Relaxed structures: Ia-3 AgSbF6(110) on F-43m YPtSb(110)

1 cell of AgSbF6(110) on 2 of YPtSb(110), with [1-1-1] along [1-1-2]; the film is strained by −3.1% and −3.1% in the plane and +3.2% along its normal. The learned potential PET-MAD placed the film on the substrate, for up to three pairs of terminations. DFT then relaxed up to 6 Å on each side of the interface, with the rest of the substrate held and the rest of the film rigid, and the same atoms of each slab alone.

The interface (12 Ag, 72 F, 20 Pt, 32 Sb and 20 Y atoms), relaxed in r2SCAN+rVV10:
156
Lattice="4.6425 6.5655 0 -4.6425 6.5655 0 0 0 57.6" pbc="T T F"
Sb -2.322 6.561 6.881
Sb 2.32 6.561 6.881
Y -2.319 9.838 6.982
Y 2.323 9.838 6.982
Pt 0.002 4.957 7.176
Pt 0.002 11.523 7.176
Y 0 0.022 9.306
Sb -0.001 3.266 9.311
Y 0 6.588 9.306
Pt -2.324 8.244 9.286
Pt 2.319 8.244 9.286
Sb -0.001 9.832 9.311
Y -2.321 3.283 11.623
Y 2.321 3.283 11.623
Pt 0 4.924 11.623
Sb -2.321 6.566 11.623
Sb 2.321 6.566 11.623
Pt 0 11.49 11.623
Y 0 0 13.945
Sb 0 3.283 13.945
Y 0 6.566 13.945
Pt -2.321 8.207 13.945
Pt 2.321 8.207 13.945
Sb 0 9.848 13.945
Y -2.321 3.283 16.266
Y 2.321 3.283 16.266
Pt 0 4.924 16.266
Sb -2.321 6.566 16.266
Sb 2.321 6.566 16.266
Pt 0 11.49 16.266
Y 0 0 18.587
Sb 0 3.283 18.587
Y 0 6.566 18.587
Pt -2.321 8.207 18.587
Pt 2.321 8.207 18.587
Sb 0 9.848 18.587
Y -2.321 3.283 20.908
Y 2.321 3.283 20.908
Pt 0 4.924 20.908
Sb -2.321 6.566 20.908
Sb 2.321 6.566 20.908
Pt 0 11.49 20.908
Y 0 0 23.23
Sb 0 3.283 23.23
Y 0 6.566 23.23
Pt -2.321 8.207 23.23
Pt 2.321 8.207 23.23
Sb 0 9.848 23.23
Y 2.289 3.344 25.52
Y -2.286 3.402 25.451
Sb 2.317 6.6 25.539
Pt 0.032 5.049 25.629
Sb -2.308 6.57 25.62
Pt -0.021 11.53 25.563
Pt 2.356 8.404 27.524
Pt -2.336 8.255 27.648
Sb 0.029 9.594 27.646
Sb 0.008 3.164 27.876
Y 4.457 6.443 28.132
Y 0.368 6.343 28.499
F 2.43 5.598 28.593
Ag -1.767 9.829 29.721
F -1.52 6.181 29.772
F 0.828 11.804 29.856
F 3.849 7.287 30.006
F 1.026 7.715 30.049
Ag 0.293 2.887 30.613
F 0.802 5.401 30.651
F -1.949 3.845 31.117
Sb -2.591 5.607 31.321
F 3.143 4.786 31.358
F -3.157 7.407 31.398
Sb 2.188 6.528 31.617
F -1.2 6.021 32.505
F 0.78 11.668 32.602
F 1.006 8.577 32.973
F 1.379 5.706 33.216
F 0.571 2.922 33.278
F -1.551 8.73 33.483
F -2.036 3.772 34.1
F 3.097 7.73 34.319
F -3.452 7.101 34.386
Ag -0.383 5.296 34.735
Sb -2.946 8.903 34.716
Sb 1.619 8.855 34.741
Ag -0.572 12.16 34.781
F 2.183 4.13 35.107
F 0.175 10.001 35.166
F 0.613 7.395 35.387
F 0.242 2.622 35.919
F -1.864 8.276 36.153
F -2.371 5.369 36.407
F 2.259 9.118 36.502
F 2.786 6.17 36.765
F 0.231 5.255 37.01
F -3.999 7.049 37.574
F 0.246 10.992 37.8
F 2.201 3.785 37.925
Ag -0.643 2.299 38.212
Sb -2.958 5.593 38.204
Sb 1.681 5.586 38.202
Ag -0.638 8.876 38.211
F 1.162 7.388 38.482
F -1.521 6.759 38.613
F -1.908 4.139 38.829
F 3.133 5.914 39.392
F 0.582 5.003 39.642
F 1.112 2.046 39.903
F -3.543 5.823 40.001
F 0.584 9.459 40.272
F 3.122 8.547 40.507
F -1.928 10.337 41.071
F -1.505 7.717 41.3
F 1.167 7.061 41.435
Ag -0.647 5.58 41.695
Sb -2.955 8.87 41.7
Sb 1.681 8.865 41.71
Ag -0.635 12.151 41.703
F -2.449 4.104 41.988
F 0.228 3.45 42.096
F -3.979 7.401 42.328
F 0.242 9.187 42.915
F 2.778 8.276 43.149
F 2.272 5.369 43.404
F -2.383 9.118 43.498
F -1.857 6.17 43.761
F 0.231 11.821 44.006
F 0.644 7.049 44.57
F 0.218 4.439 44.789
F -2.445 3.728 44.922
Ag -0.578 2.275 45.142
Sb -2.955 5.535 45.188
Sb 1.677 5.585 45.185
Ag -0.885 8.612 45.386
F -3.426 7.363 45.497
F 3.137 6.722 45.627
F 2.677 4.099 45.822
F -1.523 5.821 46.405
F 0.577 11.546 46.619
F 1.093 5.836 46.974
F 0.834 8.669 47.101
F 0.283 2.842 47.409
F -1.874 8.557 47.675
Ag 3.609 5.506 48.315
F -2.305 3.795 48.448
F -3.822 7.028 48.644
F 2.772 7.691 48.562
Ag -0.566 5.231 48.689
Sb 1.349 2.275 48.91
Sb 1.296 8.835 48.947
F 1.822 4.142 49.09
F -0.163 10.022 49.219
F 0.246 7.292 49.35
F -0.117 2.699 50.017
F -2.222 8.338 50.357
F 1.79 8.995 50.738

The strained slab of Ia-3 AgSbF6(110) alone (12 Ag, 72 F and 12 Sb atoms), relaxed in r2SCAN+rVV10:
96
Lattice="4.6425 6.5655 0 -4.6425 6.5655 0 0 0 35.84" pbc="T T F"
F 1.761 5.44 7.154
F -2.268 6.071 7.526
F -0.15 11.72 7.875
F 0.211 7.114 8.548
F -0.183 4.391 8.663
F 1.793 10.281 8.808
Sb 1.268 5.579 8.941
Sb -3.33 5.58 8.974
F -3.855 7.39 9.234
Ag -0.565 9.206 9.182
F 2.738 6.726 9.323
F 2.313 4.058 9.436
Ag -1.069 2.349 9.597
F -1.903 5.87 10.193
F 0.256 11.578 10.477
F 0.809 5.735 10.784
F 1.075 8.57 10.911
F 0.549 2.885 11.278
F -1.557 8.598 11.481
F -2.005 3.761 12.057
F 3.141 7.729 12.261
F -3.449 7.07 12.385
Ag -0.929 5.83 12.483
Sb 1.66 8.833 12.695
Sb -2.981 8.892 12.698
Ag -0.588 12.139 12.743
F 2.174 4.127 12.961
F 0.178 9.942 13.096
F 0.676 7.331 13.284
F 0.218 2.605 13.889
F -1.888 8.259 14.124
F -2.394 5.352 14.378
F 2.236 9.101 14.473
F 2.762 6.154 14.736
F 0.208 5.239 14.981
F -4.022 7.032 15.545
F 0.222 10.976 15.77
F 2.177 3.768 15.896
Ag -0.666 2.283 16.182
Sb -2.981 5.576 16.175
Sb 1.658 5.57 16.173
Ag -0.662 8.859 16.182
F 1.139 7.372 16.453
F -1.545 6.742 16.584
F -1.932 4.123 16.8
F 3.109 5.897 17.363
F 0.558 4.986 17.613
F 1.088 2.029 17.874
F -3.567 5.807 17.972
F 0.56 9.443 18.243
F 3.099 8.531 18.478
F -1.952 10.321 19.041
F -1.528 7.7 19.271
F 1.144 7.044 19.406
Ag -0.67 5.563 19.665
Sb 1.658 8.848 19.68
Sb -2.979 8.853 19.671
Ag -0.659 12.135 19.674
F -2.472 4.087 19.959
F 0.205 3.433 20.067
F -4.003 7.384 20.299
F 0.218 9.17 20.886
F 2.755 8.259 21.12
F 2.248 5.352 21.374
F -2.407 9.101 21.469
F -1.881 6.154 21.732
F 0.208 11.804 21.977
F 0.62 7.032 22.541
F 0.194 4.422 22.76
F -2.468 3.711 22.892
Ag -0.601 2.259 23.112
Sb -2.979 5.518 23.159
Sb 1.653 5.568 23.156
Ag -0.909 8.595 23.357
F -3.45 7.346 23.468
F 3.114 6.705 23.597
F 2.654 4.082 23.793
F -1.546 5.804 24.376
F 0.553 11.529 24.59
F 1.069 5.819 24.945
F 0.811 8.652 25.072
F 0.259 2.826 25.38
F -1.897 8.54 25.646
Ag 3.585 5.489 26.286
F -2.328 3.779 26.419
F 2.748 7.674 26.533
F -3.846 7.011 26.615
Ag -0.589 5.215 26.66
Sb 1.325 2.258 26.881
Sb 1.272 8.818 26.918
F 1.798 4.125 27.061
F -0.187 10.005 27.189
F 0.222 7.275 27.32
F -0.141 2.683 27.988
F -2.246 8.322 28.328
F 1.767 8.979 28.709
